Relaxed surfaces of LiCa6Nb16O32 (P2)

Miller indices refer to the conventional cell with roughly a = 23.0 Å, b = 5.9 Å, c = 5.1 Å, beta = 89.8°. A slab's termination, or an adsorbate's site, needn't be the most stable one. Unless it was free, the lattice is the bulk crystal's, which may come from another functional.

A (221) slab (30 Ca, 5 Li, 80 Nb and 160 O atoms), relaxed in r2SCAN with the first 146 atoms held:
275
Lattice="11.7779 0 0 -3.029 23.5159 0 0 0 30.2112" pbc="T T F"
O 0.938 19.649 12.112
O 6.854 19.706 12.145
O 5.525 8.181 12.216
O 8.409 8.21 12.159
O -0.401 8.265 12.223
O 2.539 8.29 12.186
O -1.965 19.634 12.183
O 3.92 19.702 12.164
Ca 3.885 6.526 12.345
Ca 8.214 17.934 12.295
O 2.67 2.08 12.544
O 5.573 2.096 12.472
O 8.536 2.15 12.539
O 11.467 2.155 12.516
O 3.961 13.639 12.481
O 1.118 13.651 12.481
O 6.976 13.696 12.548
O 9.913 13.643 12.565
O 5.505 10.623 12.741
O 2.549 10.709 12.67
O 3.921 22.178 12.709
O 6.851 22.183 12.686
O 0.939 22.252 12.681
O -0.448 10.679 12.752
O 8.477 10.668 12.759
O -1.963 22.237 12.753
Ca 7.175 6.402 12.927
Ca -0.279 17.803 12.879
O 5.574 4.699 13.041
O 4.005 16.046 13.022
O -1.883 16.133 13.018
O 1.094 16.058 13.049
O -0.311 4.63 13.061
O 8.534 4.626 13.08
O 2.671 4.683 13.112
O 6.974 16.131 13.104
Ca 11.239 0.2 13.562
Nb 1.172 3.214 13.608
Nb 4.13 3.209 13.631
Nb 7.05 3.209 13.633
Nb 9.991 3.21 13.627
Nb -0.362 14.624 13.596
Nb 2.53 14.627 13.63
Nb 5.463 14.613 13.59
Nb 8.438 14.651 13.58
Li 9.903 11.892 13.866
Ca 2.75 0.072 14.148
Nb -0.369 9.149 14.137
Nb 5.464 9.138 14.124
Nb 2.55 9.176 14.114
Nb -1.989 20.575 14.102
Nb 0.97 20.578 14.083
Nb 3.911 20.58 14.077
Nb 6.831 20.58 14.08
Nb 8.41 9.153 14.167
O 3.982 7.666 14.644
O 8.289 19.105 14.597
O -0.506 19.158 14.65
O 2.428 19.162 14.63
O 1.099 7.636 14.701
O 6.95 7.72 14.708
O 9.89 7.746 14.672
O 5.387 19.09 14.669
Ca -0.541 5.982 14.831
Ca 3.787 17.39 14.781
O 10.022 1.536 15.029
O 1.146 1.552 14.957
O 4.109 1.605 15.024
O 7.04 1.61 15.001
O -0.465 13.095 14.967
O 8.47 13.107 14.967
O 2.55 13.151 15.034
O 5.487 13.098 15.051
O 1.078 10.079 15.227
O 4.051 10.124 15.245
O 6.903 10.135 15.238
O 9.901 10.165 15.156
O -0.506 21.634 15.194
O 2.425 21.639 15.171
O 5.388 21.693 15.238
O 8.29 21.708 15.166
Ca 2.749 5.858 15.412
Ca 7.072 17.259 15.364
O 7.04 4.086 15.546
O 1.147 4.155 15.527
O -0.422 15.502 15.507
O 8.445 15.513 15.535
O 5.469 15.589 15.504
O 4.107 4.082 15.565
O 10.023 4.139 15.598
O 2.547 15.587 15.59
Ca 3.784 23.172 16.048
Nb -0.297 2.664 16.116
Nb 2.623 2.665 16.119
Nb 5.564 2.666 16.113
Nb 8.523 2.669 16.093
Nb 1.036 14.069 16.076
Nb 4.012 14.107 16.066
Nb 6.989 14.08 16.082
Nb 9.882 14.083 16.116
Li 5.477 11.348 16.351
Nb 1.037 8.594 16.609
Nb 6.982 8.605 16.622
Nb 9.901 8.632 16.599
Nb -0.516 20.036 16.562
Nb 2.405 20.036 16.565
Nb 5.363 20.031 16.588
Nb 8.321 20.034 16.568
Ca 7.073 23.044 16.633
Nb 3.983 8.609 16.652
O -0.444 7.122 17.13
O -1.999 18.618 17.116
O 3.863 18.561 17.083
O 6.845 18.614 17.135
O 8.45 7.092 17.187
O 2.524 7.176 17.194
O 5.464 7.202 17.157
O 0.96 18.545 17.154
Ca 6.81 5.438 17.316
Ca -0.639 16.846 17.266
O 8.498 1.008 17.443
O 5.596 0.992 17.515
O 2.614 1.066 17.487
O 11.461 1.061 17.51
O 1.06 12.554 17.536
O 4.043 12.563 17.452
O 6.886 12.551 17.452
O 9.901 12.607 17.519
O 5.475 9.621 17.641
O 8.43 9.535 17.712
O -0.375 9.58 17.73
O 2.477 9.591 17.723
O -2.002 21.095 17.657
O 0.962 21.149 17.724
O 6.846 21.09 17.68
O 3.864 21.164 17.652
Ca 2.646 16.715 17.85
Ca 10.1 5.314 17.898
O 2.614 3.542 18.032
O 8.499 3.611 18.013
O 1.042 15.044 17.989
O 4.019 14.969 18.02
O 6.93 14.958 17.993
O -0.319 3.538 18.051
O 5.597 3.595 18.083
O -1.879 15.043 18.075
O 9.872 13.936 7.448
O 1.249 14.216 7.432
O 6.779 14.16 7.637
O 4.124 14.457 7.687
O 7.228 16.651 8.015
Nb -0.353 14.844 8.071
O -1.824 16.295 8.18
O 4.003 16.96 8.202
Li 5.304 13.055 8.297
Nb 8.329 14.984 8.289
O 0.904 16.479 8.29
Nb 2.695 15.474 8.468
Nb 5.526 15.6 8.596
Ca 8.742 18.024 8.828
Nb 0.993 21.547 9.201
Nb -1.921 21.578 9.179
Nb 3.896 21.57 9.21
Nb 6.813 21.583 9.196
Ca 11.467 1.258 9.382
O -0.502 20.113 9.598
O 8.34 20.178 9.587
Ca 0.853 18.179 9.718
O 2.454 20.057 9.669
O 5.376 20.173 9.661
O -0.373 14.301 9.902
O 5.472 14.085 10.033
O 8.588 14.142 10.011
O 2.432 14.222 9.981
O -0.501 22.699 10.125
O 1.139 2.663 10.158
O 4.084 2.708 10.168
O 7.085 2.677 10.246
O 10.049 2.678 10.151
Ca 4.163 18.286 10.164
O 5.392 22.701 10.155
O 8.34 22.687 10.187
O 2.459 22.761 10.22
O 5.54 16.542 10.496
O 2.509 16.645 10.494
Ca -0.308 6.738 10.568
O 8.486 16.618 10.59
O 1.14 5.149 10.696
O 4.078 5.126 10.701
O 10.057 5.142 10.68
O 7.078 5.145 10.833
O -0.385 16.722 10.87
Ca 3.901 0.768 11.104
Nb 2.631 3.766 11.1
Nb 5.594 3.784 11.092
Nb 8.541 3.785 11.117
Nb 6.973 15.143 11.1
Nb 4.003 15.161 11.09
Nb -0.304 3.745 11.159
Nb -1.836 15.208 11.161
Nb 1.078 15.201 11.178
Ca 7.247 0.724 11.417
Nb -0.524 21.09 11.611
Nb 2.44 21.094 11.62
Nb 5.393 21.101 11.631
Nb 8.337 21.112 11.582
Nb 4.038 9.649 11.696
Nb 6.985 9.646 11.759
Nb 9.867 9.622 11.753
Nb 1.067 9.699 11.767
Li 3.951 11.988 13.526
Li 2.097 11.23 16.549
Nb -0.421 13.618 18.487
Nb 2.54 13.582 18.484
Nb 5.456 13.576 18.462
Nb 8.445 13.582 18.458
Nb 1.14 2.146 18.566
Nb 4.093 2.15 18.576
Nb 9.975 2.141 18.615
Nb 7.059 2.153 18.586
Ca -0.716 22.522 18.783
Nb 5.483 8.067 19.013
Nb 6.839 19.501 19.038
Nb 8.406 8.019 19.062
Nb -0.426 8.098 19.054
Nb 2.514 8.084 19.131
Nb -2.006 19.462 19.079
Nb 0.942 19.461 19.104
Nb 3.904 19.478 19.096
Ca 2.639 22.479 19.096
O 6.939 6.526 19.341
O -0.543 18.102 19.362
O 9.867 6.612 19.542
O 2.457 18.121 19.494
O 5.399 18.098 19.502
O 8.259 18.109 19.518
Ca 6.854 16.507 19.628
O 4.031 6.626 19.733
O 0.986 6.72 19.749
O -0.55 20.569 19.949
O 4.072 0.485 19.978
O 1.137 0.554 20.046
O 9.97 0.575 20.023
Ca 2.355 4.971 20.025
O 2.451 20.537 20.027
O 5.395 20.585 20.035
O 8.263 20.572 20.043
O 7.041 0.553 20.079
O 4.124 9.045 20.221
O 0.947 9.103 20.227
Ca 5.682 5.035 20.439
O 6.969 8.939 20.356
O 9.851 9.014 20.362
O 1.157 3.089 20.536
O 4.076 3.196 20.527
O 7.025 3.135 20.585
O 9.97 3.106 20.614
Ca 6.842 21.995 20.805
Nb 2.635 1.683 20.988
Nb 5.539 1.7 20.998
Nb 8.459 1.693 21.022
Nb 11.493 1.684 21.005
Ca 9.697 5.334 21.352
Nb 1.146 7.842 21.739
Nb 3.897 7.782 21.73
O 5.68 6.733 21.913
O 2.509 6.339 22.007
O -0.65 6.852 22.052
O 8.444 7.008 22.098
Nb 6.89 8.347 22.156
Nb 9.938 8.505 22.182
O 2.534 8.743 22.675
O -0.236 9.167 22.725
O 5.3 8.989 22.782
O 8.375 9.34 22.967
